Relaxed structures: F-43m InP(111)B on P63/mmc InSe(0001)

4 cells of InP(111)B on 4 of InSe(0001), with [1-10] along [11-20]; the film is strained by −3.3% and −3.3% in the plane and +2.2% along its normal. The learned potential PET-MAD placed the film on the substrate, for up to three pairs of terminations. DFT then relaxed up to 6 Å on each side of the interface, with the rest of the substrate held and the rest of the film rigid, and the same atoms of each slab alone.

The strained slab of F-43m InP(111)B alone (28 In and 28 P atoms), relaxed in r2SCAN+rVV10:
56
Lattice="8.0513 0 0 -4.0256 6.9726 0 0 0 35.84" pbc="T T F"
In 2.003 5.811 6.777
P 2.031 1.146 7.821
P 6.054 1.039 8.105
P 0.11 4.689 8.106
P 3.924 4.701 8.085
In 6.036 3.483 8.706
In 0.168 0.077 9.079
In 3.885 0.076 9.088
In 2.025 3.294 9.08
P -1.997 3.472 11.385
P 2.031 3.469 11.593
P -4.006 6.958 11.593
P 0.017 6.958 11.6
In 0.018 2.309 12.474
In 4.044 2.309 12.474
In -1.995 5.795 12.474
In 2.031 5.795 12.474
P 0.018 2.309 15.014
P 4.044 2.309 15.014
P -1.995 5.795 15.014
P 2.031 5.795 15.014
In 2.031 1.147 15.947
In 6.056 1.147 15.947
In 0.018 4.633 15.947
In 4.044 4.633 15.947
P 2.031 1.147 18.486
P 6.056 1.147 18.486
P 0.018 4.633 18.486
P 4.044 4.633 18.486
In -1.995 3.471 19.419
In 2.031 3.471 19.419
In -4.008 6.957 19.419
In 0.018 6.957 19.419
P -1.995 3.471 21.958
P 2.031 3.471 21.958
P -4.008 6.957 21.958
P 0.018 6.957 21.958
In 0.018 2.309 22.891
In 4.044 2.309 22.891
In -1.995 5.795 22.891
In 2.031 5.795 22.891
P 0.026 2.293 25.412
P -1.997 5.802 25.412
P 2.053 5.801 25.412
P 4.051 2.308 25.451
In 0.029 4.632 26.284
In 2.02 1.136 26.396
In 6.082 1.135 26.394
In 4.054 4.653 26.393
P 0.033 4.629 28.876
P 1.734 0.969 28.977
P 6.384 0.961 28.974
P 4.061 4.994 28.972
In 4.057 0.161 29.115
In 2.206 3.382 29.116
In 5.913 3.376 29.116

The interface (52 In, 28 P and 24 Se atoms), relaxed in r2SCAN+rVV10:
104
Lattice="8.0513 0 0 -4.0256 6.9726 0 0 0 64" pbc="T T F"
Se 0.006 2.33 7.497
Se 4.032 2.33 7.497
Se -2.006 5.816 7.497
Se 2.019 5.816 7.497
In 2.019 1.17 8.766
In 6.044 1.17 8.766
In 0.006 4.656 8.766
In 4.032 4.656 8.766
In 2.013 1.162 11.564
In 6.038 1.162 11.564
In 0 4.648 11.564
In 4.026 4.648 11.564
Se 0 2.324 12.831
Se 4.026 2.324 12.831
Se -2.013 5.81 12.831
Se 2.013 5.81 12.831
Se 2.013 1.162 15.96
Se 6.038 1.162 15.96
Se 0 4.648 15.96
Se 4.026 4.648 15.96
In 0 2.324 17.228
In 4.026 2.324 17.228
In -2.013 5.81 17.228
In 2.013 5.81 17.228
In 0 2.324 20.019
In 4.026 2.324 20.019
In -2.013 5.81 20.019
In 2.013 5.81 20.019
Se 2.013 1.162 21.287
Se 6.038 1.162 21.287
Se 0 4.648 21.287
Se 4.026 4.648 21.287
Se 0 2.324 24.416
Se 4.026 2.324 24.416
Se -2.013 5.81 24.416
Se 2.013 5.81 24.416
In 2.011 1.164 25.677
In 6.036 1.164 25.676
In -0.002 4.649 25.696
In 4.024 4.649 25.677
In 2.011 1.169 28.456
In 6.034 1.168 28.456
In -0.005 4.654 28.509
In 4.021 4.653 28.456
Se -0.002 2.304 29.736
Se 4.024 2.33 29.715
Se -2.036 5.829 29.732
Se 2.03 5.828 29.733
P 4 0.138 32.661
P 2.068 3.494 32.657
P 5.943 3.506 32.659
In 4.008 2.379 33.833
In -0.022 2.787 33.809
In -1.681 5.663 33.818
In 1.639 5.66 33.808
P -0.016 2.352 36.326
P -2.064 5.892 36.329
P 2.028 5.889 36.322
P 4.011 2.384 36.368
In -0.019 4.713 37.249
In 2.01 1.236 37.276
In 6.008 1.232 37.275
In 4.006 4.691 37.276
P 2.004 1.219 39.81
P 6.029 1.219 39.81
P -0.009 4.706 39.81
P 4.016 4.706 39.81
In -0.009 0.057 40.743
In 4.016 0.057 40.743
In -2.022 3.544 40.743
In 2.004 3.544 40.743
P -0.009 0.057 43.282
P 4.016 0.057 43.282
P -2.022 3.543 43.282
P 2.004 3.543 43.282
In -0.009 2.381 44.215
In 4.016 2.381 44.215
In -2.022 5.868 44.215
In 2.004 5.868 44.215
P -0.009 2.381 46.754
P 4.016 2.381 46.754
P -2.022 5.868 46.754
P 2.004 5.868 46.754
In 2.004 1.219 47.687
In 6.029 1.219 47.687
In -0.009 4.706 47.687
In 4.016 4.706 47.687
P 2.004 1.219 50.227
P 6.029 1.219 50.227
P -0.009 4.706 50.227
P 4.016 4.706 50.227
In 4.018 0.055 51.086
In -2.02 3.544 51.083
In 2.003 3.546 51.081
In -0.01 0.062 51.387
P 4.024 0.004 53.594
P -1.95 3.581 53.587
P 1.945 3.576 53.587
In 4.024 2.397 53.946
P -0.011 0.06 54.231
In -0.005 2.596 54.895
In -1.832 5.772 54.875
In 1.818 5.757 54.882
P -0.01 4.712 56.504

The strained slab of F-43m InP(111)B alone (28 In and 28 P atoms), relaxed in r2SCAN+rVV10:
56
Lattice="8.0513 0 0 -4.0256 6.9726 0 0 0 38.4" pbc="T T F"
P 3.993 0.153 7.285
P 2.068 3.509 7.281
P 5.937 3.522 7.283
In -0.025 2.818 8.432
In -1.676 5.671 8.444
In 1.621 5.667 8.433
In 4.005 2.393 8.46
P -0.017 2.356 10.946
P 2.028 5.898 10.945
P 4.009 2.392 10.996
P -2.066 5.9 10.954
In 2.009 1.243 11.9
In 6.006 1.24 11.899
In -0.019 4.719 11.873
In 4.005 4.699 11.9
P 2.005 1.227 14.435
P 6.031 1.227 14.435
P -0.007 4.713 14.435
P 4.018 4.713 14.435
In -0.007 0.065 15.367
In 4.018 0.065 15.367
In -2.02 3.551 15.367
In 2.005 3.551 15.367
P -0.007 0.065 17.907
P 4.018 0.065 17.907
P -2.02 3.551 17.907
P 2.005 3.551 17.907
In -0.007 2.389 18.839
In 4.018 2.389 18.839
In -2.02 5.875 18.839
In 2.005 5.875 18.839
P -0.007 2.389 21.379
P 4.018 2.389 21.379
P -2.02 5.875 21.379
P 2.005 5.875 21.379
In 2.005 1.227 22.312
In 6.031 1.227 22.312
In -0.007 4.713 22.312
In 4.018 4.713 22.312
P 2.005 1.227 24.851
P 6.031 1.227 24.851
P -0.007 4.713 24.851
P 4.018 4.713 24.851
In 4.019 0.063 25.711
In -2.018 3.552 25.708
In 2.004 3.553 25.706
In -0.008 0.07 26.012
P 4.026 0.011 28.218
P -1.949 3.589 28.212
P 1.947 3.584 28.212
In 4.026 2.404 28.571
P -0.009 0.067 28.855
In -0.003 2.603 29.519
In -1.83 5.779 29.499
In 1.82 5.765 29.507
P -0.009 4.719 31.129
